Relaxed structures: P-3m1 SrMg2Sb2(0001) on R-3c Al2O3(0001)

1 cell of SrMg2Sb2(0001) on 1 of Al2O3(0001), with [1-210] along [1-210]; the film is strained by +0.8% and +0.8% in the plane and −0.4% along its normal. The learned potential PET-MAD placed the film on the substrate, for up to three pairs of terminations. DFT then relaxed up to 6 Å on each side of the interface, with the rest of the substrate held and the rest of the film rigid, and the same atoms of each slab alone.

The interface (16 Al, 6 Mg, 24 O, 6 Sb and 3 Sr atoms), relaxed in r2SCAN+rVV10:
55
Lattice="4.7491 0 0 -2.3745 4.1128 0 0 0 51.84" pbc="T T F"
Al 0.001 2.742 6.712
O 3.249 0.062 6.905
O 0.804 1.268 6.905
O 3.071 2.781 6.905
Al 2.375 1.37 7.788
Al 0 0 8.051
O 1.637 0.089 9.052
O 3.853 1.371 9.053
O 1.634 2.649 9.051
Al 0 2.741 9.926
Al 2.374 1.371 10.383
O 0.727 1.482 11.229
O -1.454 2.742 11.229
O 0.727 4.001 11.229
Al 0 0 12.067
Al 0 2.742 12.55
O 1.454 0 13.388
O -0.727 1.26 13.388
O 1.647 2.853 13.388
Al 2.374 1.371 14.226
Al 0 0 14.708
O 3.102 0.111 15.546
O 0.92 1.371 15.546
O 3.102 2.631 15.546
Al 0 2.742 16.384
Al 2.374 1.371 16.867
O -0.727 1.482 17.705
O 1.454 2.742 17.705
O -0.727 4.001 17.705
Al 0 0 18.543
Al 0 2.742 19.021
O 3.284 0.001 19.875
O 0.733 1.268 19.875
O 3.106 2.844 19.875
Al 2.374 1.371 20.785
Al 0 0 21.16
O 1.601 0.119 22.035
O 3.845 1.327 22.037
O 1.677 2.666 22.035
Al 0 2.742 22.574
Mg 2.375 1.372 23.715
Sb 0.005 2.744 25.132
Sr 0.002 0.002 27.021
Sb 2.376 1.373 29.028
Mg 0.002 2.744 29.917
Mg 2.377 1.373 31.926
Sb 0.002 2.744 32.815
Sr 0.002 0.002 34.818
Sb 2.376 1.373 36.821
Mg 0.002 2.744 37.709
Mg 2.377 1.373 39.718
Sb 0.002 2.744 40.608
Sr 0.001 0.005 42.584
Sb 2.373 1.372 44.68
Mg -0.003 2.742 45.215

The strained slab of P-3m1 SrMg2Sb2(0001) alone (6 Mg, 6 Sb and 3 Sr atoms), relaxed in r2SCAN+rVV10:
15
Lattice="4.7491 0 0 -2.3745 4.1128 0 0 0 34.56" pbc="T T F"
Mg 2.368 1.373 6.882
Sb -0.004 2.743 7.418
Sr 2.372 4.111 9.514
Sb 2.372 1.369 11.491
Mg -0.003 2.74 12.379
Mg 2.372 1.369 14.389
Sb -0.003 2.74 15.277
Sr 2.372 4.11 17.28
Sb 2.372 1.369 19.283
Mg -0.003 2.74 20.172
Mg 2.372 1.369 22.181
Sb -0.003 2.74 23.07
Sr 4.745 0.001 25.047
Sb 2.369 1.368 27.143
Mg -0.008 2.738 27.678
